Relaxed structures: ScZr3Ru4

Films of ScZr3Ru4 with (10-10) faces were cut to different thicknesses. Each has the bulk's composition, and bare surfaces. Indices refer to the conventional cell of the ordered crystal (R-3m). On the cubic axes of the simpler crystal in which Sc and Zr aren't told apart, (10-10) is of the type {211}. The in-plane lattice was held at the bulk's, and all atoms relaxed.

ScZr3Ru4 (R-3m), relaxed in PBEsol:
{"group": "R-3m", "cell": {"a": 4.549, "c": 22.28}, "sites": [["Ru", "6c", 0, 0, 0.1256], ["Ru", "6c", 0, 0, 0.3757], ["Sc", "3a", 0, 0, 0], ["Zr", "3b", 0, 0, 0.5], ["Zr", "6c", 0, 0, 0.2517]]}

The (10-10) surface of ScZr3Ru4 (R-3m), 3.9 Å film, relaxed in r2SCAN:
24
Lattice="4.5884 0 0 0 22.4745 0 0 0 15.6264" pbc="T T F"
Sc 2.294 7.286 6.268
Zr 2.294 13.041 6.446
Zr 2.294 1.724 6.646
Zr 2.294 18.686 6.605
Ru 2.294 10.453 6.713
Ru 2.294 4.687 6.755
Ru 2.294 16.124 6.912
Ru 2.294 21.632 7.124
Zr 0 9.334 7.597
Ru 0 6.512 7.706
Ru 0 12.148 7.73
Zr 0 3.746 7.813
Sc 0 14.983 7.813
Ru 0 0.98 7.92
Ru 0 17.818 7.896
Zr 0 20.632 8.029
Ru 2.294 8.334 8.503
Ru 2.294 13.842 8.715
Ru 2.294 2.804 8.872
Ru 2.294 19.513 8.914
Zr 2.294 5.767 8.98
Zr 2.294 11.28 9.021
Zr 2.294 16.925 9.181
Sc 2.294 0.206 9.359

The (10-10) surface of ScZr3Ru4 (R-3m), 3.9 Å film, relaxed in PBEsol:
24
Lattice="4.549 0 0 0 22.2796 0 0 0 15.6264" pbc="T T F"
Sc 2.274 7.236 6.29
Zr 2.274 12.955 6.467
Zr 2.274 1.713 6.636
Zr 2.274 18.537 6.617
Ru 2.274 10.365 6.698
Ru 2.274 4.656 6.765
Ru 2.274 15.967 6.892
Ru 2.274 21.44 7.104
Zr 0 9.26 7.592
Ru 0 6.464 7.73
Ru 0 12.04 7.736
Zr 0 3.713 7.813
Sc 0 14.853 7.813
Ru 0 0.962 7.896
Ru 0 17.666 7.891
Zr 0 20.446 8.034
Ru 2.274 8.266 8.523
Ru 2.274 13.739 8.735
Ru 2.274 2.771 8.861
Ru 2.274 19.341 8.928
Zr 2.274 5.713 8.99
Zr 2.274 11.169 9.01
Zr 2.274 16.751 9.159
Sc 2.274 0.19 9.337

The (10-10) surface of ScZr3Ru4 (R-3m), 5.3 Å film, relaxed in r2SCAN:
32
Lattice="4.5884 0 0 0 22.4745 0 0 0 16.9397" pbc="T T F"
Zr 2.294 1.821 6.624
Sc 2.294 7.464 6.604
Zr 2.294 13.107 6.639
Zr 2.294 18.76 6.582
Ru 2.294 4.627 6.732
Ru 2.294 16.169 6.72
Ru 2.294 10.491 6.794
Ru 2.294 21.566 6.76
Zr 0 3.836 7.679
Sc 0 15.135 7.719
Zr 0 9.46 7.787
Ru 0 17.917 7.837
Zr 0 20.709 7.758
Ru 0 1.039 7.86
Ru 0 6.659 7.879
Ru 0 12.304 7.861
Ru 2.294 2.679 9.079
Ru 2.294 8.324 9.061
Ru 2.294 13.944 9.08
Ru 2.294 19.54 9.103
Zr 2.294 5.523 9.153
Zr 2.294 16.749 9.182
Sc 2.294 22.322 9.22
Zr 2.294 11.147 9.26
Ru 0 4.492 10.145
Ru 0 10.356 10.208
Ru 0 15.892 10.18
Ru 0 21.289 10.22
Zr 0 1.876 10.3
Sc 0 7.519 10.335
Zr 0 13.162 10.316
Zr 0 18.698 10.358

The (10-10) surface of ScZr3Ru4 (R-3m), 5.3 Å film, relaxed in PBEsol:
32
Lattice="4.549 0 0 0 22.2796 0 0 0 16.9397" pbc="T T F"
Zr 2.274 1.804 6.627
Sc 2.274 7.394 6.611
Zr 2.274 13.021 6.649
Zr 2.274 18.585 6.602
Ru 2.274 4.612 6.756
Ru 2.274 10.409 6.805
Ru 2.274 15.976 6.757
Ru 2.274 21.392 6.764
Zr 0 3.798 7.691
Sc 0 14.999 7.722
Zr 0 20.531 7.75
Zr 0 9.376 7.78
Ru 0 17.762 7.842
Ru 0 1.022 7.851
Ru 0 6.596 7.891
Ru 0 12.2 7.865
Ru 2.274 8.257 9.048
Ru 2.274 2.653 9.075
Ru 2.274 13.831 9.088
Ru 2.274 19.371 9.098
Zr 2.274 5.477 9.16
Zr 2.274 11.055 9.248
Zr 2.274 16.602 9.19
Sc 2.274 22.134 9.217
Ru 0 4.444 10.134
Ru 0 10.242 10.184
Ru 0 15.74 10.176
Ru 0 21.156 10.182
Zr 0 1.832 10.29
Sc 0 7.459 10.328
Zr 0 13.049 10.313
Zr 0 18.547 10.337

The (10-10) surface of ScZr3Ru4 (R-3m), 6.6 Å film, relaxed in r2SCAN:
40
Lattice="4.5884 0 0 0 22.4745 0 0 0 18.2529" pbc="T T F"
Zr 2.294 1.856 6.53
Sc 2.294 7.524 6.452
Ru 2.294 4.459 6.636
Zr 2.294 18.767 6.611
Ru 2.294 10.272 6.738
Zr 2.294 13.278 6.659
Ru 2.294 21.341 6.742
Ru 2.294 15.904 6.819
Zr 0 3.781 7.672
Ru 0 6.646 7.725
Zr 0 9.405 7.726
Ru 0 1.055 7.751
Ru 0 12.297 7.828
Zr 0 20.656 7.815
Sc 0 15.08 7.855
Ru 0 17.922 7.875
Zr 2.294 5.644 9.026
Sc 2.294 0 9.126
Ru 2.294 2.806 9.07
Ru 2.294 8.43 9.082
Zr 2.294 11.237 9.126
Ru 2.294 14.045 9.171
Zr 2.294 16.831 9.227
Ru 2.294 19.669 9.183
Zr 0 1.818 10.438
Ru 0 4.553 10.378
Sc 0 7.395 10.398
Ru 0 10.177 10.425
Zr 0 13.07 10.527
Ru 0 15.829 10.528
Ru 0 21.419 10.502
Zr 0 18.693 10.581
Ru 2.294 6.57 11.434
Ru 2.294 1.134 11.511
Ru 2.294 12.203 11.515
Zr 2.294 3.708 11.642
Zr 2.294 9.196 11.593
Ru 2.294 18.015 11.617
Zr 2.294 20.619 11.723
Sc 2.294 14.951 11.801

The (10-10) surface of ScZr3Ru4 (R-3m), 6.6 Å film, relaxed in PBEsol:
40
Lattice="4.549 0 0 0 22.2796 0 0 0 18.2529" pbc="T T F"
Zr 2.274 1.836 6.543
Sc 2.274 7.456 6.465
Zr 2.274 18.597 6.624
Ru 2.274 4.441 6.665
Zr 2.274 13.149 6.669
Ru 2.274 10.2 6.759
Ru 2.274 15.793 6.839
Ru 2.274 21.188 6.77
Zr 0 3.747 7.688
Ru 0 6.592 7.732
Zr 0 9.32 7.742
Ru 0 1.043 7.752
Ru 0 12.188 7.826
Zr 0 20.48 7.827
Sc 0 14.948 7.857
Ru 0 17.769 7.876
Zr 2.274 5.596 9.026
Sc 2.274 0 9.126
Ru 2.274 2.779 9.072
Ru 2.274 8.357 9.087
Zr 2.274 11.14 9.126
Ru 2.274 13.923 9.166
Zr 2.274 16.684 9.227
Ru 2.274 19.501 9.181
Zr 0 1.8 10.425
Ru 0 4.511 10.377
Sc 0 7.331 10.396
Ru 0 10.092 10.427
Zr 0 12.959 10.511
Ru 0 15.688 10.521
Ru 0 21.237 10.501
Zr 0 18.532 10.565
Ru 2.274 6.486 11.414
Ru 2.274 1.091 11.483
Ru 2.274 12.08 11.493
Zr 2.274 3.683 11.628
Zr 2.274 9.13 11.584
Ru 2.274 17.839 11.588
Zr 2.274 20.443 11.71
Sc 2.274 14.823 11.788
